Relaxed structures: I4/mmm Ca4P2O(001) on Fd-3m Si(111)

3 cells of Ca4P2O(001) on 5 of Si(111), with [1-10] along [1-21]; the film is strained by +4.9% and +1.0% in the plane and −1.2% along its normal. The learned potential PET-MAD placed the film on the substrate, for up to three pairs of terminations. DFT then relaxed up to 6 Å on each side of the interface, with the rest of the substrate held and the rest of the film rigid, and the same atoms of each slab alone.

The interface (36 Ca, 5 H, 9 O, 18 P and 80 Si atoms), relaxed in r2SCAN+rVV10:
148
Lattice="0 6.6516 0 -9.6007 -3.3258 0 0 0 60.48" pbc="T T F"
H -9.589 -3.32 7.307
H -7.669 0.006 7.307
H -3.829 0.006 7.307
H -5.749 3.332 7.307
H -1.909 3.332 7.307
Si -9.592 -3.322 8.801
Si -7.672 0.004 8.801
Si -3.832 0.004 8.801
Si -5.752 3.33 8.801
Si -1.911 3.33 8.801
Si -7.673 -2.215 9.557
Si -9.593 1.111 9.557
Si -5.753 1.111 9.557
Si -1.913 1.111 9.557
Si -3.833 4.437 9.557
Si -7.671 -2.214 11.906
Si -9.591 1.112 11.906
Si -5.751 1.112 11.906
Si -1.911 1.112 11.906
Si -3.831 4.438 11.906
Si -9.591 -1.106 12.686
Si -5.751 -1.106 12.686
Si -7.671 2.22 12.686
Si -3.831 2.22 12.686
Si -1.911 5.546 12.686
Si -5.76 -1.109 15.033
Si -7.681 2.217 15.033
Si -3.84 2.217 15.033
Si 0 2.217 15.033
Si -1.92 5.543 15.033
Si -7.681 0 15.816
Si -3.84 0 15.816
Si 0 0 15.816
Si -5.76 3.326 15.816
Si -1.92 3.326 15.816
Si -7.681 0 18.168
Si -3.84 0 18.168
Si 0 0 18.168
Si -5.76 3.326 18.168
Si -1.92 3.326 18.168
Si -7.681 -2.217 18.952
Si -5.76 1.109 18.952
Si -1.92 1.109 18.952
Si -3.84 4.434 18.952
Si 0 4.434 18.952
Si -7.681 -2.217 21.304
Si -5.76 1.109 21.304
Si -1.92 1.109 21.304
Si -3.84 4.434 21.304
Si 0 4.434 21.304
Si -5.76 -1.109 22.088
Si -7.681 2.217 22.088
Si -3.84 2.217 22.088
Si 0 2.217 22.088
Si -1.92 5.543 22.088
Si -5.76 -1.109 24.439
Si -7.681 2.217 24.439
Si -3.84 2.217 24.439
Si 0 2.217 24.439
Si -1.92 5.543 24.439
Si -7.681 0 25.223
Si -3.84 0 25.223
Si 0 0 25.223
Si -5.76 3.326 25.223
Si -1.92 3.326 25.223
Si -7.731 0.008 27.584
Si -3.832 0.027 27.575
Si -1.876 3.334 27.585
Si -5.777 3.352 27.575
Si -0.004 6.648 27.574
Si -5.803 1.116 28.265
Si -3.806 4.443 28.264
Si -7.72 -2.208 28.372
Si -1.888 1.117 28.372
Si -0.002 4.482 28.478
Si -5.787 0.914 30.561
Si -3.828 4.242 30.559
Si -7.65 -2.206 30.732
Si -1.964 1.118 30.731
Si -0.007 4.508 30.919
Si -5.625 -1.274 31.39
Si -3.988 2.055 31.383
Si -7.445 2.258 31.597
Si -0.007 2.26 31.64
Si -2.166 5.582 31.595
Ca -6.918 -0.25 33.474
Ca -2.707 3.076 33.476
Ca -0.011 6.238 33.521
P -2.832 -0.712 33.907
P -6.791 2.612 33.906
P -0.011 2.541 34.006
Ca -4.809 1.12 35.704
Ca -4.817 4.447 35.695
O -6.414 -0.564 35.851
O -3.212 2.763 35.85
Ca -7.993 -2.276 35.997
Ca -1.633 1.049 35.995
Ca -8.028 1.104 36.066
Ca -1.598 4.431 36.067
O -0.012 6.071 36.094
P -3.212 -0.576 37.884
P -6.413 2.75 37.884
P -0.012 2.75 37.884
Ca -6.413 -0.576 38.449
Ca -3.213 2.75 38.449
Ca -0.013 6.076 38.449
Ca -3.213 -0.575 40.733
Ca -6.413 2.751 40.733
Ca -0.013 2.751 40.733
P -6.415 -0.577 41.298
P -3.215 2.749 41.298
P -0.015 6.075 41.298
Ca -8.014 -2.239 43.298
O -3.213 -0.574 43.298
Ca -8.012 1.087 43.299
Ca -4.814 1.087 43.298
Ca -1.612 1.087 43.299
O -6.413 2.751 43.298
O -0.013 2.752 43.298
Ca -4.812 4.413 43.299
Ca -1.614 4.413 43.298
P -6.413 -0.576 45.299
P -3.212 2.75 45.299
P -0.012 6.075 45.299
Ca -3.213 -0.576 45.864
Ca -6.413 2.75 45.864
Ca -0.013 2.75 45.864
Ca -6.413 -0.575 48.148
Ca -3.213 2.751 48.148
Ca -0.013 6.077 48.148
P -3.215 -0.577 48.713
P -6.415 2.749 48.713
P -0.015 2.749 48.713
Ca -8.012 -2.241 50.731
Ca -8.014 1.086 50.731
Ca -4.812 1.085 50.731
Ca -1.614 1.086 50.731
Ca -4.814 4.412 50.731
Ca -1.612 4.411 50.731
O -6.413 -0.577 50.775
O -3.213 2.749 50.775
O -0.013 6.074 50.775
P -3.216 -0.586 52.75
P -6.417 2.74 52.75
P -0.016 2.74 52.75
Ca -6.413 -0.567 53.188
Ca -3.212 2.759 53.188
Ca -0.012 6.084 53.188

The strained slab of I4/mmm Ca4P2O(001) alone (36 Ca, 9 O and 18 P atoms), relaxed in r2SCAN+rVV10:
63
Lattice="0 6.6516 0 -9.6007 -3.3258 0 0 0 33.6" pbc="T T F"
Ca -6.419 -0.411 6.906
Ca -3.21 2.91 6.909
Ca -0.005 5.835 6.908
P -3.213 -0.666 7.349
P -6.417 2.657 7.349
P -0.01 2.833 7.351
Ca -8.018 -2.246 9.303
O -6.413 -0.584 9.325
Ca -1.602 1.083 9.303
O -3.211 2.743 9.32
O -0.011 6.067 9.327
Ca -8.005 1.085 9.435
Ca -4.784 1.062 9.368
Ca -4.839 4.392 9.368
Ca -1.621 4.41 9.43
P -3.212 -0.583 11.39
P -6.413 2.743 11.39
P -0.012 2.743 11.39
Ca -6.413 -0.582 11.955
Ca -3.213 2.744 11.955
Ca -0.013 6.069 11.955
Ca -3.213 -0.581 14.239
Ca -6.413 2.744 14.239
Ca -0.013 2.744 14.239
P -6.415 -0.583 14.804
P -3.215 2.743 14.804
P -0.015 6.069 14.804
Ca -8.014 -2.245 16.804
O -3.213 -0.581 16.804
Ca -8.012 1.081 16.805
Ca -4.814 1.081 16.804
Ca -1.612 1.081 16.805
O -6.413 2.745 16.804
O -0.013 2.745 16.804
Ca -4.812 4.407 16.805
Ca -1.614 4.407 16.804
P -6.413 -0.582 18.805
P -3.212 2.743 18.805
P -0.012 6.069 18.805
Ca -3.213 -0.582 19.37
Ca -6.413 2.744 19.37
Ca -0.013 2.744 19.37
Ca -6.413 -0.581 21.654
Ca -3.213 2.744 21.654
Ca -0.013 6.07 21.654
P -3.215 -0.583 22.219
P -6.415 2.743 22.219
P -0.015 2.743 22.219
Ca -8.012 -2.247 24.237
Ca -8.014 1.08 24.237
Ca -4.812 1.078 24.237
Ca -1.614 1.08 24.237
Ca -4.814 4.406 24.237
Ca -1.612 4.404 24.237
O -6.413 -0.584 24.281
O -3.213 2.742 24.281
O -0.013 6.068 24.281
P -3.216 -0.592 26.256
P -6.417 2.734 26.256
P -0.016 2.734 26.256
Ca -6.413 -0.574 26.694
Ca -3.212 2.752 26.694
Ca -0.012 6.078 26.694
